Relaxed surfaces of SrBaAs2 (P-62m)

Miller indices refer to the conventional cell with roughly a = 8.5 Å, c = 6.3 Å. A slab's termination, or an adsorbate's site, needn't be the most stable one. Unless it was free, the lattice is the bulk crystal's, which may come from another functional.

A (11-20) slab (18 As, 9 Ba and 9 Sr atoms), relaxed in r2SCAN with the first 12 atoms held:
36
Lattice="6.4742 0 0 0 14.7044 0 0 0 27.421" pbc="T T F"
Sr 0 7.352 12.145
Sr 0 2.284 12.434
Sr 0 12.42 12.434
As 1.962 0 13.752
As 4.512 0 13.752
As 1.257 4.901 13.752
As 5.217 4.901 13.752
As 1.257 9.803 13.752
As 5.217 9.803 13.752
Ba 3.237 7.352 14.949
Ba 3.237 2.64 15.276
Ba 3.237 12.065 15.276
Sr 0 0 8.238
Sr 0 5.075 8.496
Sr 0 9.629 8.496
As 1.969 7.352 9.438
As 4.505 7.352 9.438
As 1.272 2.46 9.506
As 5.203 2.46 9.506
As 1.272 12.245 9.506
As 5.203 12.245 9.506
Ba 3.237 0 10.71
Ba 3.237 4.707 11.026
Ba 3.237 9.998 11.026
Sr 0 0 16.393
Sr 0 5.086 16.676
Sr 0 9.618 16.676
As 1.964 7.352 17.988
As 4.51 7.352 17.988
As 1.259 2.457 18.057
As 5.216 2.457 18.057
As 1.259 12.248 18.057
As 5.216 12.248 18.057
Ba 3.237 0 19.077
Ba 3.237 4.734 19.327
Ba 3.237 9.971 19.327

A (10-10) slab (12 As, 6 Ba and 6 Sr atoms), relaxed in r2SCAN:
24
Lattice="6.4742 0 0 0 8.4896 0 0 0 28.4313" pbc="T T F"
Ba 3.237 2.414 7.867
As 1.249 0.043 8.224
As 5.226 0.043 8.224
Sr 0 5.836 8.518
As 1.972 4.219 10.402
As 4.502 4.219 10.402
Sr 0 1.602 10.61
Ba 3.237 7.32 10.555
Sr 0 5.571 12.792
Ba 3.237 2.722 13.111
As 1.26 8.475 13.071
As 5.214 8.475 13.071
Ba 3.237 6.967 15.32
As 1.26 4.23 15.36
As 5.214 4.23 15.36
Sr 0 1.326 15.639
Sr 0 5.847 17.821
Ba 3.237 3.075 17.876
As 1.972 8.463 18.03
As 4.502 8.463 18.03
Sr 0 1.591 19.913
As 1.249 4.287 20.207
As 5.226 4.287 20.207
Ba 3.237 6.659 20.564

A (11-20) slab (36 As, 18 Ba and 18 Sr atoms), relaxed in r2SCAN with the first 30 atoms held:
72
Lattice="12.9485 0 0 0 14.7044 0 0 0 28.5344" pbc="T T F"
Sr 0 7.352 12.145
Sr 6.474 7.352 12.145
Sr 0 2.284 12.434
Sr 6.474 2.284 12.434
Sr 0 12.42 12.434
Sr 6.474 12.42 12.434
As 1.962 0 13.752
As 4.512 0 13.752
As 8.436 0 13.752
As 10.987 0 13.752
As 1.257 4.901 13.752
As 5.217 4.901 13.752
As 7.731 4.901 13.752
As 11.692 4.901 13.752
As 1.257 9.803 13.752
As 5.217 9.803 13.752
As 7.731 9.803 13.752
As 11.692 9.803 13.752
Ba 3.237 7.352 14.949
Ba 9.711 7.352 14.949
Ba 3.237 2.64 15.276
Ba 9.711 2.64 15.276
Ba 3.237 12.065 15.276
Ba 9.711 12.065 15.276
Sr 0 0 16.39
Sr 6.474 0 16.39
Sr 0 5.068 16.678
Sr 6.474 5.068 16.678
Sr 0 9.636 16.678
Sr 6.474 9.636 16.678
Sr 0 0 8.243
Sr 6.474 5.151 8.394
Sr 6.474 9.553 8.394
Sr 0 5.056 8.477
Sr 0 9.648 8.477
As 1.95 7.352 9.421
As 4.487 7.352 9.438
As 8.462 7.352 9.438
As 10.999 7.352 9.421
As 1.273 2.449 9.519
As 11.676 2.449 9.519
As 1.273 12.256 9.519
As 11.676 12.256 9.519
As 5.27 2.623 9.573
As 7.678 2.623 9.573
As 5.27 12.082 9.573
As 7.678 12.082 9.573
Ba 3.387 0 10.591
Ba 9.561 0 10.591
Ba 3.233 4.72 11.003
Ba 9.716 4.72 11.003
Ba 3.233 9.984 11.003
Ba 9.716 9.984 11.003
As 1.996 7.352 18.045
As 4.531 7.352 18.019
As 8.418 7.352 18.019
As 10.952 7.352 18.045
As 1.258 2.446 18.066
As 11.69 2.446 18.066
As 5.212 2.463 18.057
As 7.736 2.463 18.057
As 5.212 12.241 18.057
As 7.736 12.241 18.057
As 1.258 12.258 18.066
As 11.69 12.258 18.066
Ba 3.261 0 19.111
Ba 9.688 0 19.111
Ba 3.198 4.667 19.418
Ba 9.75 4.667 19.418
Ba 3.198 10.037 19.418
Ba 9.75 10.037 19.418
Sr 6.474 7.352 20.436

A (10-11) slab (36 As, 18 Ba and 18 Sr atoms), relaxed in r2SCAN with the first 26 atoms held:
72
Lattice="10.6766 0 0 3.926 15.5795 0 0 0 30.3767" pbc="T T F"
Sr 12.276 7.071 12.759
Sr 8.9 14.861 12.759
Ba 8.313 1.941 13.444
As 10.465 4.534 13.435
Ba 4.937 9.731 13.444
As 7.09 12.324 13.435
As 5.116 2.217 14.231
As 12.417 10.006 14.231
Sr 1.829 2.23 14.268
Sr 9.13 10.019 14.268
As 7.09 7.698 15.055
As 14.391 15.488 15.055
Ba 4.677 5.348 15.188
Ba 11.978 13.138 15.188
As 1.313 5.195 15.322
As 8.614 12.985 15.322
As 6.662 2.887 16.145
Sr 8.9 5.294 16.108
As 3.287 10.676 16.145
Sr 5.525 13.083 16.108
Ba 4.677 0.366 16.933
As 1.313 0.569 16.941
Ba 11.978 8.156 16.933
As 8.614 8.359 16.941
Sr 8.9 0.982 17.618
Sr 5.525 8.772 17.618
Ba 4.425 0.485 8.609
Sr 3.358 13.265 8.611
Ba 11.581 8.111 8.722
As 3.178 10.336 8.658
As 6.465 2.747 8.792
As 1.12 0.408 9.341
Sr 5.243 8.206 9.456
As 8.492 8.478 9.462
Sr 8.512 0.797 9.62
As 10.74 13.735 9.826
As 3.043 6.029 10.179
Ba 11.398 3.602 10.335
Ba 8.075 11.501 10.301
As 8.067 3.607 10.528
As 4.675 11.276 10.46
Sr 4.918 3.659 11.216
As 2.69 1.099 11.251
Sr 12.241 11.28 11.276
As 10.023 9.061 11.378
Ba 8.049 6.468 11.989
As 11.953 14.365 11.981
As 4.621 6.684 12.065
Ba 4.683 14.21 12.157
Ba 8.904 11.39 18.215
As 3.721 6.32 18.32
Ba 1.528 3.668 18.393
As 11.118 13.959 18.416
As 8.948 3.928 19.016
Sr 13.241 11.692 19.091
As 5.797 11.779 19.103
Sr 5.704 4.023 19.159
As 3.617 1.666 19.797
As 11.081 9.434 19.919
Ba 8.598 7.054 20.02
Ba 5.262 14.888 20.118
As 5.256 7.036 20.21
As 12.448 14.49 20.525
Sr 9.337 15.072 20.751
As 10.445 4.632 20.937
Sr 2.18 6.893 20.938
As 7.361 12.433 21.02
As 5.254 2.302 21.61
Ba 8.363 2.301 21.743
Ba 5.26 9.946 21.69
As 12.787 9.893 21.713
Sr 10.575 11.835 21.676

A (11-21) slab (18 As, 9 Ba and 9 Sr atoms), relaxed in r2SCAN with the first 15 atoms held:
36
Lattice="10.6766 0 0 0.5507 10.6623 0 0 0 26.0629" pbc="T T F"
As 8.063 0.898 11.063
As 1.313 8.006 11.063
As 5.116 4.858 11.45
Sr 2.877 2.733 12.58
As 6.662 6.327 12.848
Sr 9.949 6.299 12.821
Sr 6.803 9.611 12.821
Ba 11.027 10.472 13.15
As 10.465 3.179 13.235
As 3.714 10.287 13.235
Ba 7.101 3.103 13.423
Ba 3.465 6.931 13.423
As 4.688 1.072 14.613
As 1.313 4.627 14.613
As 9.042 8.587 15
As 1.128 1.072 8.297
Sr 10.23 9.715 9.099
As 2.738 2.6 9.372
Sr 5.781 2.384 9.47
Sr 2.679 5.65 9.47
As 10.411 6.588 9.665
Ba 7.187 6.825 9.693
As 7.116 10.058 9.665
Ba 10.192 3.191 9.92
Ba 3.712 10.014 9.92
Sr 10.044 2.614 16.234
Sr 6.828 6.484 16.182
Sr 3.129 9.896 16.234
As 10.578 10.046 16.396
As 7.029 3.27 16.727
Ba 3.872 3.677 16.743
As 3.628 6.851 16.727
Ba 10.949 6.819 17.064
Ba 7.374 10.583 17.064
As 8.68 4.718 17.827
As 5.159 8.425 17.827
